Relaxed surfaces of MnFeGe2Co4 (P4/mmm)

Miller indices refer to the conventional cell with roughly a = 4.0 Å, c = 5.7 Å. A slab's termination, or an adsorbate's site, needn't be the most stable one. Unless it was free, the lattice is the bulk crystal's, which may come from another functional.

A (100) slab (8 Co, 2 Fe, 4 Ge and 2 Mn atoms, net moment 23.5 μB), relaxed in r2SCAN with the first 8 atoms held:
16
Lattice="4.0197 0 0 0 5.707 0 0 0 20.3096" pbc="T T F"
Ge 2.01 0 5.854
Co 0 1.431 5.9
Fe 2.01 2.853 5.932
Co 0 4.276 5.9
Mn 0 0 7.9
Co 2.01 1.457 7.9
Ge 0 2.853 7.9
Co 2.01 4.25 7.9
Ge 2.01 0 9.933
Co 0 1.458 9.912
Fe 2.01 2.853 9.901
Co 0 4.249 9.912
Co 2.01 1.5 11.864
Co 2.01 4.207 11.864
Mn 0 0 11.952
Ge 0 2.853 11.979

A (100) slab with H added as an adsorbate (16 Co, 4 Fe, 8 Ge, 1 H and 4 Mn atoms, net moment 47.1 μB), relaxed in r2SCAN with the first 16 atoms held:
33
Lattice="4.0197 5.707 0 -4.0197 5.707 0 0 0 20.3096" pbc="T T F"
Co 0 1.431 5.9
Fe -2.01 2.853 5.932
Fe 2.01 2.853 5.932
Co 0 4.276 5.9
Ge -2.01 5.707 5.854
Ge 2.01 5.707 5.854
Co 0 7.138 5.9
Co 0 9.983 5.9
Mn 0 0 7.9
Ge 0 2.853 7.9
Co -2.01 4.25 7.9
Co 2.01 4.25 7.9
Mn 0 5.707 7.9
Co -2.01 7.164 7.9
Co 2.01 7.164 7.9
Ge 0 8.56 7.9
Co -0.002 1.452 9.923
Fe 2.01 2.857 9.901
Co 0.002 4.255 9.923
Ge 2.01 5.707 9.9
Co 0.002 7.159 9.923
Fe 2.01 8.557 9.901
Co -0.002 9.962 9.923
Ge -2.01 5.707 9.952
Co -2.01 4.184 11.859
Co 2.009 4.214 11.877
Co -2.01 7.23 11.859
Co 2.009 7.2 11.877
Ge -0.001 2.853 11.992
Mn -3.999 5.707 12.007
Mn -0.022 5.707 12.007
Ge -0.001 8.56 11.992
H 2.004 5.707 12.743

A (100) slab with H added as an adsorbate (16 Co, 4 Fe, 8 Ge, 1 H and 4 Mn atoms, net moment 46.7 μB), relaxed in r2SCAN with the first 16 atoms held:
33
Lattice="4.0197 5.707 0 -4.0197 5.707 0 0 0 20.3096" pbc="T T F"
Ge 0 2.853 5.832
Ge 0 8.56 5.832
Mn 0 0 5.861
Co -2.01 4.211 5.949
Co 2.01 4.211 5.949
Mn 0 5.707 5.861
Co -2.01 7.203 5.949
Co 2.01 7.203 5.949
Co 0 1.457 7.9
Fe -2.01 2.853 7.9
Fe 2.01 2.853 7.9
Co 0 4.25 7.9
Ge -2.01 5.707 7.9
Ge 2.01 5.707 7.9
Co 0 7.164 7.9
Co 0 9.957 7.9
Mn 0 -0.001 9.9
Ge 0 2.853 9.895
Co -2.008 4.249 9.928
Co 2.008 4.249 9.928
Mn 0 5.708 9.9
Co -2.012 7.165 9.929
Co 2.012 7.165 9.929
Ge 0 8.56 9.919
Co 0 1.431 11.895
Co 0 4.277 11.895
Co 0 7.126 11.902
Fe -1.997 8.561 11.918
Fe 1.997 8.561 11.918
Co 0 9.995 11.902
Ge -2.01 5.707 11.968
Ge 2.01 5.707 11.968
H 0 2.853 12.83

A (100) slab with N added as an adsorbate (16 Co, 4 Fe, 8 Ge, 4 Mn and 1 N atoms, net moment 45 μB), relaxed in r2SCAN with the first 16 atoms held:
33
Lattice="4.0197 5.707 0 -4.0197 5.707 0 0 0 20.3096" pbc="T T F"
Co 0 1.431 5.9
Fe -2.01 2.853 5.932
Fe 2.01 2.853 5.932
Co 0 4.276 5.9
Ge -2.01 5.707 5.854
Ge 2.01 5.707 5.854
Co 0 7.138 5.9
Co 0 9.983 5.9
Mn 0 0 7.9
Ge 0 2.853 7.9
Co -2.01 4.25 7.9
Co 2.01 4.25 7.9
Mn 0 5.707 7.9
Co -2.01 7.164 7.9
Co 2.01 7.164 7.9
Ge 0 8.56 7.9
Ge 2.01 5.707 9.845
Fe -2.01 2.906 9.896
Ge -2.01 5.707 9.935
Fe -2.01 8.508 9.896
Co -0.04 1.446 9.954
Co 0.04 4.261 9.954
Co 0.04 7.153 9.954
Co -0.04 9.968 9.954
Co -2.01 4.264 11.847
Co -2.01 7.15 11.847
Co 2.01 4.08 11.92
Co 2.01 7.334 11.92
Ge 0 2.853 12.012
Ge 0 8.56 12.012
Mn 0.047 5.707 12.09
Mn 3.973 5.707 12.09
N 2.01 5.707 12.589

A (100) slab with N added as an adsorbate (16 Co, 4 Fe, 8 Ge, 4 Mn and 1 N atoms, net moment 46.8 μB), relaxed in r2SCAN with the first 16 atoms held:
33
Lattice="4.0197 5.707 0 -4.0197 5.707 0 0 0 20.3096" pbc="T T F"
Co 0 1.431 5.9
Fe -2.01 2.853 5.932
Fe 2.01 2.853 5.932
Co 0 4.276 5.9
Ge -2.01 5.707 5.854
Ge 2.01 5.707 5.854
Co 0 7.138 5.9
Co 0 9.983 5.9
Mn 0 0 7.9
Ge 0 2.853 7.9
Co -2.01 4.25 7.9
Co 2.01 4.25 7.9
Mn 0 5.707 7.9
Co -2.01 7.164 7.9
Co 2.01 7.164 7.9
Ge 0 8.56 7.9
Ge 2.008 5.707 9.829
Co -0.018 1.447 9.947
Fe -2.012 2.883 9.892
Co 0.014 4.26 9.947
Co 0.014 7.154 9.947
Fe -2.012 8.531 9.892
Co -0.018 9.967 9.947
Ge -2.012 5.707 9.97
Co -2.013 4.2 11.884
Co 2.006 4.242 11.861
Co -2.013 7.214 11.884
Co 2.006 7.172 11.861
Ge -0.004 2.854 11.984
Ge -0.004 8.56 11.984
Mn 0.002 5.707 12.125
Mn 4.01 5.707 12.125
N 2.005 5.707 12.856

A (100) slab (16 Co, 4 Fe, 8 Ge and 4 Mn atoms, net moment 47.2 μB), relaxed in r2SCAN with the first 16 atoms held:
32
Lattice="4.0197 5.707 0 -4.0197 5.707 0 0 0 20.3096" pbc="T T F"
Co 0 1.431 5.9
Fe -2.01 2.853 5.932
Fe 2.01 2.853 5.932
Co 0 4.276 5.9
Ge -2.01 5.707 5.854
Ge 2.01 5.707 5.854
Co 0 7.138 5.9
Co 0 9.983 5.9
Mn 0 0 7.9
Ge 0 2.853 7.9
Co -2.01 4.25 7.9
Co 2.01 4.25 7.9
Mn 0 5.707 7.9
Co -2.01 7.164 7.9
Co 2.01 7.164 7.9
Ge 0 8.56 7.9
Co 0 1.459 9.912
Fe -2.01 2.854 9.902
Fe 2.01 2.853 9.902
Co 0 4.248 9.912
Ge -2.01 5.707 9.936
Ge 2.01 5.707 9.936
Co 0 7.166 9.912
Co 0 9.955 9.912
Mn 0 0 11.947
Co -2.01 4.206 11.866
Co 2.01 4.205 11.865
Mn 0 5.707 11.947
Co -2.01 7.208 11.866
Co 2.01 7.209 11.865
Ge 0 2.853 11.98
Ge 0 8.56 11.98
